Relaxed surfaces of AgVTeO5 (P21/c)

Miller indices refer to the conventional cell with roughly a = 5.9 Å, b = 11.5 Å, c = 6.9 Å, beta = 102.7°. A slab's termination, or an adsorbate's site, needn't be the most stable one. Unless it was free, the lattice is the bulk crystal's, which may come from another functional.

A (011) slab (8 Ag, 40 O, 8 Te and 8 V atoms), relaxed in r2SCAN+rVV10 with the first 26 atoms held:
64
Lattice="5.6918 0 0 -1.3978 13.1801 0 0 0 27.0393" pbc="T T F"
O -0.372 4.177 11.188
O 2.696 7.815 11.65
O 4.621 9.829 11.736
V 2.358 2.342 11.831
O 3.695 1.375 11.906
O 2.074 10.926 12.13
O 2.773 3.982 12.337
Te 4.46 5.2 12.581
O 1.201 1.733 12.859
O 4.292 12.34 12.902
Ag 0.903 8.399 13.023
O 0.701 5.861 13.091
Te 3.761 10.542 13.311
Te 0.533 12.461 13.728
O 4.991 3.961 13.948
Ag 4.789 1.424 14.016
O 0.002 10.662 14.138
O 4.491 8.09 14.18
Te 1.231 4.622 14.458
O 2.919 5.84 14.702
O 2.22 12.076 14.909
O 1.997 8.447 15.133
V 3.333 7.48 15.209
O -0.327 13.173 15.303
O 2.996 2.007 15.389
O 0.372 5.645 15.851
O 2.132 2.743 7.343
Ag 1.938 4.976 7.654
Te 2.047 8.898 8.204
O 1.476 7.18 8.309
O -0.171 4.712 8.367
Te 2.608 1.523 8.592
O 4.322 2.227 9.1
O 3.699 8.74 9.137
V 4.626 4.002 9.512
O 3.202 4.826 9.6
O 1.048 9.696 9.609
O 2.783 11.894 9.559
O 1.689 2.26 10.116
V 1.554 11.279 10.452
O 0.346 12.397 10.469
Ag 1.52 6.03 10.571
Ag 5.44 0.329 10.738
V 4.053 8.35 10.869
O -0.498 7.162 10.963
O 0.498 2.661 16.076
V 1.639 1.472 16.171
Ag 0.251 9.494 16.301
Ag 4.172 3.793 16.468
O 3.948 10.605 16.57
V 2.74 11.724 16.588
O 4.003 7.562 16.923
O 4.644 0.126 17.43
O 2.489 4.997 17.439
V 1.066 5.82 17.527
O 1.511 11.108 17.48
O 1.993 1.082 17.902
O 1.369 7.595 17.939
Te 3.084 8.299 18.448
O 4.216 2.642 18.731
O 0.171 5.11 18.672
Te 3.645 0.924 18.836
Ag 3.754 4.846 19.385
O 3.559 7.08 19.697

A (010) slab (4 Ag, 20 O, 4 Te and 4 V atoms), relaxed in r2SCAN+rVV10:
32
Lattice="5.6918 0 0 -1.3978 6.6525 0 0 0 26.7719" pbc="T T F"
O 4.26 1.774 8.061
Ag 0.51 2.402 8.146
O 2.223 3.496 8.218
V 3.376 2.71 9.115
O 0.704 0.114 9.49
Te 3.136 5.833 9.807
O 4.103 4.174 9.956
O 2.821 1.565 10.331
O 1.478 5.071 10.755
O 0.333 2.328 11.127
Te 1.237 0.626 11.246
O 3.595 6.468 11.547
V 0.984 3.844 11.92
O 2.299 3.398 12.814
O -0.17 4.46 12.944
Ag 4.103 1.941 12.983
O 0.529 1.134 13.827
Ag 3.404 5.267 13.789
O 2.998 0.072 13.958
V 1.683 0.518 14.852
O 4.294 3.141 15.225
Te 0.538 3.952 15.526
O -0.366 5.654 15.645
O 2.177 1.745 16.016
O 2.122 4.891 16.44
O 4.802 0.848 16.816
Te 3.835 2.507 16.964
O 0.005 3.44 17.282
V 2.677 6.036 17.657
O 2.922 0.17 18.554
Ag -0.189 5.728 18.626
O 3.561 5.1 18.711

A (11-1) slab (12 Ag, 60 O, 12 Te and 12 V atoms), relaxed in r2SCAN+rVV10 with the first 42 atoms held:
96
Lattice="7.9179 0 0 -3.0867 12.3421 0 0 0 30.0272" pbc="T T F"
Ag -1.608 8.266 11.835
O 2.835 4.418 12.041
O 4.262 2.017 12.062
O -2.668 10.968 12.2
V -1.38 12.168 12.339
V 1.38 8.81 13.28
O 2.668 10.011 13.418
O 0.252 4.218 13.577
O -1.175 6.619 13.557
Ag 3.894 6.57 13.716
Ag 4.695 0.371 13.784
O 1.847 0.291 13.93
O -0.211 9.442 13.9
O 6.84 1.346 14.104
Te 1.861 2.986 14.112
O 5.03 8.812 14.124
O 1.749 7.482 14.189
O 5.291 4.272 14.321
V -1.036 5.157 14.338
Te 4.277 10.491 14.672
O 2.614 4.552 14.927
O 3.559 2.231 15.1
Te -1.19 8.635 15.355
V 7.209 1.627 15.689
O 0.883 2.511 15.706
O 1.337 11.644 15.839
Te 4.313 3.797 15.916
O -0.666 5.437 15.923
O -1.943 10.313 15.903
O 4.327 6.493 16.097
O 3.298 9.684 16.127
Ag 1.478 6.413 16.243
Ag 2.28 0.213 16.311
O 7.349 0.165 16.471
O 5.922 2.565 16.45
O 0.419 9.115 16.609
V 1.707 10.315 16.747
V 4.467 6.957 17.689
O 5.754 8.158 17.827
O 3.339 2.365 17.986
O 1.911 4.766 17.965
Ag 4.695 10.86 18.192
O -1.609 10.313 7.338
V -1.6 10.739 8.869
O 5.088 6.113 9.101
O -0.468 12.164 9.105
O 3.414 8.457 9.189
Ag 0.916 8.703 9.405
O 4.677 11.346 9.43
Ag 1.739 2.211 9.585
Te 6.553 4.956 9.59
O 1.938 10.833 9.618
O 3.795 3.19 9.713
O -1.188 9.425 9.835
O 2.251 6.025 9.882
V 3.768 7.029 9.909
Te 4.245 0.117 10.205
O -0.439 6.42 10.324
O 0.454 4.025 10.544
Te 3.659 10.611 10.842
O 5.755 4.359 11.236
V 4.133 3.488 11.288
Te 1.205 5.572 11.405
O 2.957 12.295 11.426
O 1.221 1.177 11.515
O 4.173 7.296 11.489
O 1.229 8.304 11.705
O 0.26 11.659 11.712
Ag 7.064 2.159 11.931
Ag -0.891 4.624 18.097
O 2.827 7.466 18.315
O 1.858 10.821 18.323
O 4.952 5.606 18.512
O -1.086 11.829 18.538
Te 4.969 1.211 18.622
O 0.13 6.83 18.602
V 2.041 3.295 18.739
O 0.419 2.424 18.792
Te -0.572 8.514 19.185
O 5.72 2.758 19.483
O 6.613 0.363 19.703
Te 1.928 6.666 19.822
O 3.922 0.758 20.146
V -0.681 12.097 20.118
O 4.274 9.701 20.192
O 2.378 3.593 20.314
Te -0.379 1.828 20.437
Ag 4.434 4.572 20.442
O 1.149 8.292 20.409
O -1.59 7.779 20.597
Ag 2.171 10.423 20.622
O -0.327 10.669 20.838
O 1.085 0.67 20.926
O 3.555 6.961 20.922
V 4.686 8.387 21.158
O 4.695 8.813 22.689

A (100) slab (8 Ag, 40 O, 8 Te and 8 V atoms), relaxed in r2SCAN+rVV10 with the first 24 atoms held:
64
Lattice="6.7977 0 0 0 11.378 0 0 0 24.2836" pbc="T T F"
V 6.58 1.365 10.4
V 3.181 4.324 10.4
Te 3.002 0.723 10.8
Te 6.401 4.966 10.8
Ag 2.282 8.117 10.984
Ag 5.68 8.95 10.984
O 1.143 0.543 11.287
O 4.542 5.146 11.287
O 5.774 2.41 11.413
O 2.375 3.279 11.413
O 0.037 6.725 11.433
O 3.435 10.341 11.433
O 3.362 1.036 12.85
O 6.761 4.653 12.85
O 4.423 8.099 12.87
O 1.024 8.968 12.87
O 2.256 6.232 12.996
O 5.655 10.835 12.996
Ag 1.117 2.428 13.299
Ag 4.516 3.261 13.299
Te 0.397 6.412 13.484
Te 3.796 10.655 13.484
V 3.617 7.054 13.883
V 0.218 10.013 13.883
O 4.641 1.388 7.196
O 1.242 4.301 7.196
O 5.563 8.012 7.318
O 2.164 9.055 7.318
O 3.473 6.039 7.436
O 0.074 11.028 7.436
Ag 2.498 2.373 7.678
Ag 5.897 3.316 7.678
Te 1.603 5.994 7.824
Te 5.002 11.073 7.824
V 4.781 7.011 8.309
V 1.382 10.056 8.309
O 6.01 5.827 8.949
O 2.611 11.24 8.949
O 0.503 2.239 9.22
O 3.902 3.45 9.22
O 4.105 7.867 9.565
O 0.707 9.2 9.565
O 5.385 0.2 9.688
O 1.986 5.489 9.688
O 4.812 5.889 14.596
O 1.413 11.178 14.596
O 6.091 2.178 14.719
O 2.692 3.511 14.719
O 2.896 7.928 15.064
O 6.294 9.139 15.064
O 4.187 0.138 15.335
O 0.788 5.551 15.335
V 5.416 1.322 15.975
V 2.017 4.367 15.975
Te 1.795 0.305 16.46
Te 5.194 5.384 16.46
Ag 0.901 8.062 16.605
Ag 4.3 9.005 16.605
O 6.724 0.35 16.847
O 3.325 5.339 16.847
O 4.634 2.323 16.966
O 1.235 3.366 16.966
O 5.556 7.077 17.087
O 2.157 9.99 17.087

A (14-2) slab (20 Ag, 100 O, 20 Te and 20 V atoms), relaxed in r2SCAN+rVV10 with the first 94 atoms held:
160
Lattice="11.9988 0 0 5.05 16.9939 0 0 0 29.6158" pbc="T T F"
O 3.255 3.391 11.74
Ag 11.771 7.327 11.736
O 11.78 12.162 12.044
Te 7.131 12.887 12.089
O 11.355 4.724 12.21
O 3.838 6.509 12.218
O 14.892 10.918 12.158
Te 1.393 4.197 12.263
O 11.948 14.947 12.272
V 9.039 0.881 12.44
O 10.368 2.125 12.425
Ag 5.772 7.886 12.355
V 12.826 13.55 12.355
O 14.73 16.34 12.416
O 9.169 12.779 12.607
O 12.617 9.489 12.783
O 6.368 3.148 12.965
V 7.697 4.393 12.951
O 7.056 5.928 12.974
V 8.96 8.717 13.035
Ag 16.014 14.382 13.035
Te 3.344 1.077 13.127
O 9.838 7.321 13.119
O 5.381 0.55 13.18
O 6.893 11.35 13.232
O 5.949 15.758 13.172
Te 14.654 9.381 13.301
O 10.006 10.106 13.346
O 13.055 6.509 13.619
O 1.482 1.883 13.651
Ag 10.014 14.941 13.655
Ag 4.51 4.983 13.848
O 7.992 1.047 13.852
O 13.467 13.415 13.884
O 4.518 9.818 14.157
Te 11.868 10.543 14.202
O 4.093 2.38 14.322
O 8.575 4.165 14.331
O 7.631 8.574 14.271
Te 6.13 1.853 14.376
O 4.686 12.603 14.384
Ag 10.509 5.542 14.468
V 5.564 11.206 14.468
O 7.468 13.996 14.529
O 8.156 16.775 14.538
V 6.827 15.531 14.552
O 13.905 10.435 14.72
O 5.355 7.145 14.896
O 11.105 0.804 15.078
V 12.434 2.049 15.063
O 11.793 3.584 15.087
V 13.697 6.373 15.148
Ag 8.752 12.038 15.148
O 2.576 4.977 15.231
Te 13.131 15.727 15.24
O 11.63 9.006 15.345
O 10.686 13.414 15.285
O 15.168 15.2 15.293
Te 7.392 7.037 15.414
O 2.744 7.762 15.459
O 5.794 4.165 15.731
Ag 14.751 12.597 15.767
O 11.269 16.533 15.763
Ag 9.246 2.639 15.961
O 6.205 11.071 15.997
O 5.78 15.697 15.965
O 9.255 7.474 16.27
Te 4.606 8.199 16.314
O 8.83 0.036 16.435
O 1.313 1.821 16.444
O 12.367 6.23 16.384
O 9.423 10.259 16.497
Te 15.917 16.502 16.489
Ag 3.247 3.198 16.581
V 10.301 8.862 16.581
O 12.205 11.652 16.642
V 11.564 13.187 16.665
O 12.893 14.431 16.651
O 6.644 8.091 16.833
O 10.092 4.801 17.008
O 4.531 1.24 17.199
O 8.893 15.454 17.191
V 10.222 16.699 17.176
O 7.313 2.633 17.344
V 6.435 4.029 17.261
Ag 13.489 9.694 17.261
O 3.424 11.071 17.398
O 7.906 12.856 17.406
Te 5.869 13.383 17.353
Te 12.129 4.693 17.527
O 4.368 6.662 17.457
O 7.481 5.418 17.572
Ag 7.489 10.253 17.88
O 16.005 14.189 17.876
O 10.973 13.021 7.248
Te 5.308 5.31 8.608
O 6.751 6.42 8.679
V 11.582 13.097 8.709
Ag 15.569 12.912 8.803
O 3.502 3.298 8.935
O 12.598 14.611 8.882
O 15.407 15.009 8.894
O 12.379 11.681 9.075
O 3.992 6.474 9.379
O 3.71 10.924 9.415
Ag 13.356 10.059 10
O 10.227 13.226 9.966
Te 13.971 15.373 9.958
O 5.651 4.259 10.16
Ag 7.482 7.637 10.159
V 4.284 3.005 10.322
O 4.781 1.428 10.435
O 7.897 11.919 10.649
V 2.97 6.726 10.827
O 14.255 8.239 10.818
O 13.623 5.549 10.875
O 12.615 2.959 11.05
V 4.317 11 10.977
Ag 11.272 16.846 11.036
O 8.196 1.094 11.052
Te 10.579 3.422 11.072
Te 9.902 11.78 11.138
O 14.129 13.791 11.1
O 5.187 9.643 11.228
O 5.281 12.45 11.324
O 8.379 8.924 11.487
O 8.783 4.213 11.581
O 10.477 13.367 18.034
O 10.881 8.656 18.129
O 1.981 5.13 18.292
O 14.074 7.937 18.388
O 5.131 3.789 18.516
Te 9.359 5.8 18.478
Te 8.682 14.158 18.544
Ag 7.989 0.734 18.58
V 2.944 6.58 18.638
O 6.646 14.621 18.566
O 11.064 16.486 18.564
O 5.637 12.031 18.741
O 5.006 9.341 18.798
V 4.292 10.854 18.789
O 11.364 5.66 18.967
O 14.48 16.152 19.181
V 14.977 14.575 19.293
Ag 11.778 9.943 19.457
O 13.61 13.321 19.456
O 9.033 4.354 19.65
Ag 5.905 7.521 19.616
Te 5.29 2.207 19.658
O 3.551 6.656 20.201
O 15.269 11.106 20.236
O 6.881 5.899 20.541
O 3.854 2.571 20.721
O 6.662 2.969 20.734
O 15.759 14.282 20.681
Ag 3.692 4.668 20.813
V 7.679 4.483 20.907
O 12.51 11.16 20.937
Te 13.952 12.27 21.008
O 8.288 4.559 22.368

A (130) slab (16 Ag, 80 O, 16 Te and 16 V atoms), relaxed in r2SCAN+rVV10 with the first 52 atoms held:
128
Lattice="6.7977 0 0 -3.2865 20.2163 0 0 0 28.016" pbc="T T F"
O -1.031 16.614 11.803
V -1.276 13.081 11.899
Ag 3.458 9.618 11.964
Te 3.908 16.312 12.226
Ag -1.005 19.338 12.228
O 0.699 0.896 12.258
V 1.388 2.396 12.292
Te 4.173 6.12 12.283
O 2.314 5.616 12.409
O 1.483 15.14 12.397
O 0.027 3.592 12.472
O 4.369 14.285 12.484
Te 4.966 3.088 12.598
V 0.953 6.812 12.589
O 1.641 8.313 12.623
Ag 0.059 10.087 12.653
Te 1.944 13.112 12.655
Ag 2.394 19.807 12.917
V 0.33 16.343 12.982
O 0.085 12.811 13.078
O 1.136 17.769 13.275
O 2.304 11.241 13.55
O 2.541 2.499 13.626
O 5.04 8.995 13.626
O 4.533 4.602 13.696
O 0.146 6.563 14.023
O -2.263 18.258 13.993
O 3.435 0.002 14.32
O 5.427 2.105 14.39
O -0.359 15.825 14.39
O 2.377 13.579 14.466
O 3.545 7.052 14.741
O 4.597 12.01 14.938
V 4.351 8.477 15.034
Ag 2.288 5.014 15.099
Te 3.002 1.516 15.418
Te 2.737 11.708 15.361
Ag -2.175 14.733 15.363
O 3.04 16.508 15.393
V 3.729 18.008 15.427
O 1.143 1.012 15.543
O 0.312 10.536 15.532
O 3.199 9.68 15.619
O 2.368 19.204 15.607
V -0.218 2.208 15.724
Te 0.509 18.7 15.733
O 0.471 3.708 15.758
Ag 5.687 5.483 15.788
Te 0.774 8.508 15.79
V -0.84 11.739 16.117
Ag 1.224 15.203 16.052
O -1.085 8.207 16.213
O 0.791 17.524 7.338
O 3.469 6.831 7.801
O 1.039 1.39 8.007
O -1.237 9.016 8.008
O 3.569 0.58 8.65
O 0.611 10.934 8.584
V -0.115 17.377 8.644
O -0.765 15.836 8.697
O -1.457 18.644 8.732
O 1.89 5.141 9.132
V 2.56 6.698 9.102
O 1.161 7.893 9.095
Te -1.391 10.572 9.067
Ag 4.458 14.169 9.055
Ag 0.437 3.476 9.168
O 2.601 12.882 9.204
Te 1.725 0.343 9.3
Ag 3.636 3.705 9.276
O 3.4 10.182 9.324
Te -0.686 7.592 9.397
O 2.881 19.743 9.358
V 2.029 11.31 9.508
Te 3.003 17.729 9.498
Ag 1.221 14.709 9.639
V 4.882 0.686 9.806
O 5.457 2.273 9.897
O 1.14 17.582 9.997
O 3.364 15.83 10.431
O 3.698 7.012 10.478
O -0.951 9.25 10.468
O -0.58 13.581 10.49
O 2.197 2.56 10.844
O 1.485 11.231 11.092
O 4.629 4.6 11.216
O 4.205 0.255 11.252
O -0.226 6.793 11.264
O 3.622 18.159 11.26
O 4.754 11.644 11.567
O -0.073 13.177 16.449
O 3.339 0.005 16.8
O 3.764 4.349 16.764
O 1.059 6.661 16.756
O -1.89 18.027 16.751
O 3.197 13.589 16.924
O 5.772 2.044 17.172
O -1.537 11.24 17.526
O -1.165 15.57 17.548
O 0.983 17.809 17.538
O 1.318 8.99 17.585
O 3.541 7.238 18.019
O 2.512 2.331 18.119
V 3.086 3.918 18.21
Ag 3.46 10.111 18.377
Te 1.679 7.091 18.518
V 2.653 13.511 18.508
Te -1.431 17.229 18.619
Ag 4.332 0.9 18.74
Te -0.554 4.261 18.715
O 1.801 5.077 18.658
O 1.281 14.638 18.692
Ag 0.733 1.128 18.848
O 2.081 11.938 18.812
Te -0.725 14.248 18.949
O 3.52 16.927 18.921
V 2.122 18.123 18.914
O 2.792 19.68 18.884
Ag 0.223 10.652 18.961
O -0.659 6.176 19.284
O -1.351 8.984 19.319
O 4.399 4.024 19.366
V 4.796 7.444 19.372
O 4.07 13.887 19.432
O 0.131 3.215 20.009
O -0.879 15.804 20.008
O 1.212 17.99 20.215
O 3.891 7.297 20.678

A (13-1) slab (16 Ag, 80 O, 16 Te and 16 V atoms), relaxed in r2SCAN+rVV10 with the first 78 atoms held:
128
Lattice="7.9179 0 0 -1.3423 18.3106 0 0 0 30.4753" pbc="T T F"
Te 6.057 7.203 11.766
O 1.956 16.007 11.815
V 3.124 12.866 11.87
O 4.632 16.667 11.921
O 3.753 2.18 11.97
O 3.494 11.264 12.027
O -0.923 15.276 11.963
O -0.005 17.864 12.506
O 1.078 8.637 12.562
O 6.774 12.461 12.611
O 4.412 13.851 12.569
O 1.533 13.12 12.718
V 0.365 16.262 12.662
Te 6.692 3.614 12.766
O 5.083 4.951 12.891
O 6.071 9.478 13.223
O 0.472 2.476 13.269
Ag 3.223 9.337 13.313
Ag 7.111 0.124 13.359
O 4.262 0.005 13.475
V 4.122 1.663 13.494
O 2.204 4.64 13.569
Te 0.555 11.712 13.604
O 5.714 2.43 13.935
Te 6.021 13.668 13.899
V 3.796 5.407 14.01
O 3.656 7.065 14.029
Ag 0.807 6.946 14.145
O 7.446 4.594 14.235
Ag 3.353 16.043 14.191
O 0.504 15.903 14.281
O 2.835 2.119 14.613
Te 1.226 3.456 14.738
V 6.211 9.119 14.842
O 5.043 12.26 14.786
O 2.164 11.529 14.934
O -0.199 12.92 14.893
O 5.497 16.744 14.941
O 6.581 7.517 14.998
O 4.165 4.89 15.534
O -0.419 10.104 15.541
O 3.082 14.117 15.477
O 1.943 8.714 15.583
V 3.451 12.515 15.634
O 4.62 9.374 15.689
Te 0.519 18.178 15.738
O 0.252 1.204 15.862
O 1.24 5.731 16.195
O 2.217 17.04 16.24
Ag 6.309 5.591 16.284
Ag 0.937 14.688 16.33
O 6.007 14.569 16.447
O 5.291 0.893 16.54
V 5.867 16.227 16.466
Te 3.641 7.966 16.576
Te 1.19 9.921 16.871
O -0.46 16.994 16.907
V 6.882 1.66 16.981
O 6.742 3.318 17
Ag 3.894 3.199 17.117
O 2.614 0.847 17.207
Ag 6.44 12.297 17.162
O 3.591 12.156 17.252
O 4.579 16.683 17.584
Te 2.97 18.02 17.709
V 1.38 5.372 17.813
O 0.211 8.513 17.758
O 5.25 7.783 17.906
O 2.888 9.173 17.864
O 0.666 12.997 17.913
O 1.749 3.77 17.97
O 6.169 10.37 18.449
O 7.252 1.143 18.505
O 2.668 6.358 18.512
O 5.03 4.967 18.554
V 6.538 8.768 18.605
O -0.211 5.627 18.661
Te 3.605 14.431 18.709
O -0.119 16.809 7.331
Ag 2.225 14.656 8.839
V -0.027 16.473 8.874
O 0.752 5.771 9.067
O 0.046 14.766 9.095
O 3.692 16.218 9.613
O 1.3 17.449 9.623
O 6.344 16.898 9.742
Te 3.502 7.343 9.912
O 1.956 8.721 9.962
O 5.218 6.291 10.33
Ag 0.112 12.926 10.312
O 3.073 13.209 10.256
V 0.997 5.3 10.569
O 7.068 8.368 10.608
O 1.045 3.64 10.657
Te 5.418 15.509 10.658
Te 2.838 17.408 10.842
V 0.7 9.181 11.042
O 0.406 10.865 11.047
O 2.561 6.18 11.078
O 4.339 8.476 11.2
Ag 1.623 1.603 11.305
Ag 5.626 10.729 11.321
O -0.378 5.803 11.67
O 2.122 15.83 18.805
Ag 1.463 1.72 19.17
Ag 4.036 10.905 19.154
O 5.324 13.158 19.275
O 1.338 10.769 19.429
V 1.045 12.453 19.434
O -0.817 15.453 19.397
Te 6.824 4.225 19.633
Te 4.245 6.125 19.817
O 0.7 17.994 19.818
O 2.595 13.266 19.867
V 0.748 16.334 19.907
O 4.445 15.343 20.145
O 6.589 8.425 20.22
Ag 1.633 8.708 20.164
O -0.211 12.913 20.513
Te 6.16 14.291 20.564
O 3.318 4.736 20.734
O 0.444 4.185 20.852
O 5.971 5.416 20.863
O 1.698 6.867 21.38
O 0.992 15.863 21.409
V 1.771 5.161 21.602
Ag -0.481 6.978 21.636
O 1.864 4.825 23.144

A (11-3) slab (20 Ag, 100 O, 20 Te and 20 V atoms), relaxed in r2SCAN+rVV10 with the first 80 atoms held:
160
Lattice="12.7222 0 0 7.014 15.5192 0 0 0 28.3886" pbc="T T F"
Te 13.133 6.195 11.746
O 9.987 12.028 11.746
O 13.208 4.102 11.824
Ag 4.121 4.564 11.781
O 14.184 12.717 11.793
O 17.529 12.884 11.945
Te 4.367 0.995 12.001
Te 11.572 13.37 12.023
O 10.236 14.748 11.983
O 12.717 15.136 12.042
O 11.132 1.48 12.08
O 1.755 1.647 12.232
Ag 11.818 9.801 12.243
O 15.453 10.262 12.2
O 5.952 2.337 12.279
Te 15.528 8.17 12.279
O 9.249 8.801 12.288
O 9.904 6.093 12.365
O 14.944 6.15 12.38
O 7.184 14.222 12.518
O 8.627 3.009 12.717
V 6.218 7.02 12.721
Ag 5.609 10.361 12.712
V 14.601 11.609 12.961
V 18.528 13.676 13.245
V 7.175 2.745 13.485
O 4.765 6.757 13.489
Ag 14.797 14.924 13.494
O 13.222 11.063 13.689
O 11.171 3.616 13.826
O 3.489 3.673 13.841
O 4.143 0.965 13.918
Te 10.586 1.596 13.928
O 7.441 7.429 13.928
O 11.637 8.118 13.975
O 17.676 15.022 14.006
Ag 8.589 15.484 13.963
O 14.983 8.285 14.127
Te 9.026 8.771 14.205
O 7.69 10.149 14.165
O 10.171 10.537 14.224
Te 8.834 11.915 14.183
O 15.599 12.401 14.262
Ag 9.271 5.202 14.425
O 12.907 5.663 14.382
O 6.223 12.568 14.414
O 7.358 1.494 14.547
Te 12.982 3.571 14.461
O 6.703 4.202 14.47
O 10.419 13.257 14.461
O 12.398 1.551 14.562
O 4.638 9.623 14.7
V 3.671 2.421 14.903
Ag 3.063 5.762 14.894
O 13.095 13.929 14.9
V 12.054 7.01 15.144
V 15.982 9.077 15.427
O 2.219 2.158 15.671
Ag 12.251 10.325 15.676
V 11.643 13.665 15.667
O 10.676 6.464 15.871
O 15.638 14.536 16.008
O 7.956 14.593 16.024
O 4.894 2.83 16.11
Ag 6.042 10.885 16.145
O 8.611 11.885 16.101
Te 15.054 12.516 16.11
O 9.091 3.519 16.157
O 15.129 10.423 16.189
O 12.436 3.686 16.309
O 5.143 5.55 16.347
Te 6.479 4.172 16.387
O 7.624 5.938 16.406
Te 6.288 7.316 16.365
O 13.053 7.802 16.444
Ag 6.725 0.603 16.608
O 10.36 1.064 16.564
O 3.676 7.969 16.596
O 7.873 8.658 16.643
Te 17.449 14.491 16.643
O 11.877 2.194 7.213
O 10.54 9.033 7.358
O 13.161 7.023 7.47
Te 9.652 10.582 7.544
Te 13.589 2.318 7.735
O 13.861 4.197 7.725
O 11.089 11.816 7.754
V 12.974 5.68 8.364
O 13.752 12.445 8.488
O 11.365 5.385 8.587
Ag 10.578 3.444 8.759
Ag 12.329 8.691 8.803
O 7.454 4.622 9.06
V 12.314 12.018 9.091
O 16.641 12.689 9.245
O 9.196 10.408 9.401
O 9.639 1.741 9.632
O 13.256 2.041 9.637
Te 6.842 6.203 9.697
O 8.405 13.078 9.666
O 13.744 6.013 9.957
O 12.402 10.626 10.005
Ag 14.869 13.884 9.963
O 18.269 14.926 10.049
O 8.478 7.062 10.054
Te 18.197 12.967 10.1
O 11.745 13.395 10.133
O 2.823 3.352 10.459
V 8.708 11.721 10.558
Ag 8.163 15.172 10.626
Ag 8.545 3.641 10.668
O 11.226 7.637 10.651
V 10.178 0.663 10.776
V 1.398 2.811 11.071
V 9.748 7.347 11.325
O 7.305 11.3 11.334
O 15.871 15.438 11.427
O 6.494 5.61 11.517
O 13.749 8.209 11.607
O 5.996 8.272 11.691
O 11.865 12.414 16.698
O 16.833 12.477 16.781
O 11.366 15.076 16.872
O 14.712 5.248 16.962
O 10.555 9.386 17.054
V 8.112 13.338 17.064
V 9.448 2.356 17.318
V 13.391 4.504 17.613
Ag 2.302 1.526 17.721
O 6.634 13.049 17.738
Ag 9.698 5.514 17.763
V 9.152 8.964 17.831
O 8.023 1.815 17.929
O 12.313 5.759 18.34
O 6.115 7.291 18.255
Te 12.385 7.719 18.289
O 9.382 13.624 18.334
Ag 15.714 6.802 18.425
O 5.458 10.059 18.383
O 16.838 14.673 18.432
O 9.456 7.608 18.723
Te 11.019 14.482 18.692
O 10.313 3.126 18.751
O 13.93 3.426 18.757
O 8.664 10.278 18.988
O 13.941 7.997 19.143
O 3.392 0.545 19.328
V 5.546 8.668 19.298
Ag 12.991 1.723 19.63
Ag 5.531 11.994 19.585
O 19.217 15.301 19.802
O 4.108 8.241 19.901
V 17.608 15.005 20.025
O 6.771 8.869 20.634
O 9.707 0.97 20.663
Te 9.979 2.849 20.653
Te 8.208 10.104 20.845
O 17.421 13.663 20.918
O 7.32 11.653 21.03
O 11.692 2.973 21.176

A (12-2) slab (16 Ag, 80 O, 16 Te and 16 V atoms), relaxed in r2SCAN+rVV10 with the first 64 atoms held:
128
Lattice="11.9988 0 0 2.525 13.0112 0 0 0 29.1262" pbc="T T F"
O 7.992 3.081 12.035
O 4.093 4.495 12.047
Te 4.606 10.645 12.041
O 0.899 0.702 12.133
O 2.576 7.247 12.063
V 10.301 11.359 12.077
O 9.255 9.946 12.234
Te 6.13 4.013 12.268
O 11.793 5.882 12.378
Ag 13.489 12.367 12.45
O 6.644 10.712 12.566
O 12.367 8.806 12.746
O 5.794 6.641 12.799
Ag 4.964 0.085 12.855
V 12.434 4.422 12.855
O 3.106 2.107 13.094
O 11.105 3.25 13.273
V 1.777 0.935 13.512
Ag 9.246 5.272 13.512
O 4.368 9.563 13.621
O 10.942 11.728 13.568
O 10.092 7.657 13.801
Ag 3.247 6.002 13.917
O 4.943 12.487 13.989
Te 8.081 1.344 14.099
O 7.481 8.423 14.133
O 1.313 4.656 14.234
O 10.118 0.863 14.32
O 6.219 2.276 14.332
V 6.435 7.009 14.29
Te 12.129 7.724 14.326
O 2.161 11.122 14.304
O 0.73 1.551 14.794
O 8.83 2.964 14.806
O 7.313 5.716 14.822
Te 9.343 9.115 14.8
V 3.039 9.829 14.837
O 8.161 12.183 14.892
Te 10.867 2.483 15.028
O 1.993 8.415 14.993
O 4.531 4.351 15.138
Ag 6.227 10.836 15.21
O 11.38 9.181 15.326
O 5.106 7.275 15.505
V 5.172 2.892 15.614
O 10.53 5.11 15.559
Ag 12.226 11.566 15.614
O 7.843 0.577 15.854
O 3.843 1.72 16.032
Ag 1.985 3.742 16.272
O 3.68 10.197 16.327
V 9.039 12.416 16.272
O 9.105 8.032 16.38
O 2.83 6.126 16.56
Ag 7.984 4.471 16.676
O 9.68 10.956 16.748
O 12.218 6.892 16.892
Te 3.344 12.825 16.858
O 6.05 3.125 16.993
V 11.172 5.479 17.049
O 10.955 0.746 17.091
Te 4.867 6.193 17.086
O 6.898 9.591 17.064
O 5.381 12.343 17.08
O 7.736 11.034 7.244
O 12.281 10.773 8.117
O 9.386 9.258 8.349
V 8.636 10.721 8.514
O 8.595 5.347 8.732
Te 10.422 4.801 8.781
O 9.827 12.153 8.785
Ag 11.386 8.751 8.913
Te 11.733 12.162 9.114
O 8.411 2.216 9.376
O 11.174 6.334 9.368
O 6.766 7.347 9.669
Ag 6.48 1.135 9.936
O 13.179 8.289 10.029
O 7.59 10.64 10.029
V 7.557 5.977 10.071
O 10.397 3.82 10.426
O 6.326 4.72 10.504
V 9.167 2.507 10.809
O 11.593 11.186 10.805
Ag 4.514 7.078 10.884
O 5.343 9.275 10.96
O 9.816 1.084 11.324
Ag 10.446 7.542 11.278
Te 3.242 2.947 11.384
O 8.484 6.258 11.412
Te 7.401 9.375 11.411
O 5.35 2.381 11.543
V 1.736 8.585 11.531
O 2.754 10.052 11.496
O 1.506 3.795 11.571
O 9.362 12.654 11.663
O 12.11 4.184 17.463
O 5.443 0.032 17.555
O 1.599 1.446 17.583
O 6.72 6.786 17.63
V 7.738 8.253 17.595
Te 3.707 0.88 17.742
Te 2.073 7.464 17.716
O 12.988 10.58 17.714
O 9.132 2.743 17.802
Ag 11.026 9.296 17.848
O 4.131 7.563 18.166
Ag 4.959 9.76 18.242
V 9.781 1.32 18.318
O 9.88 5.652 18.321
O 3.148 12.118 18.622
O 8.551 0.007 18.701
O 1.884 6.198 19.098
O 8.294 8.549 19.098
V 13.915 10.861 19.055
Ag 12.467 2.692 19.191
O 2.708 9.491 19.457
O 10.537 1.611 19.75
O 10.298 10.504 19.758
Te 9.739 4.676 20.012
Ag 10.086 8.087 20.214
O 11.645 4.685 20.342
Te 11.05 12.037 20.345
O 12.878 11.491 20.394
V 12.836 6.117 20.612
O 12.087 7.58 20.777
O 9.191 6.065 21.009
O 1.738 5.804 21.882
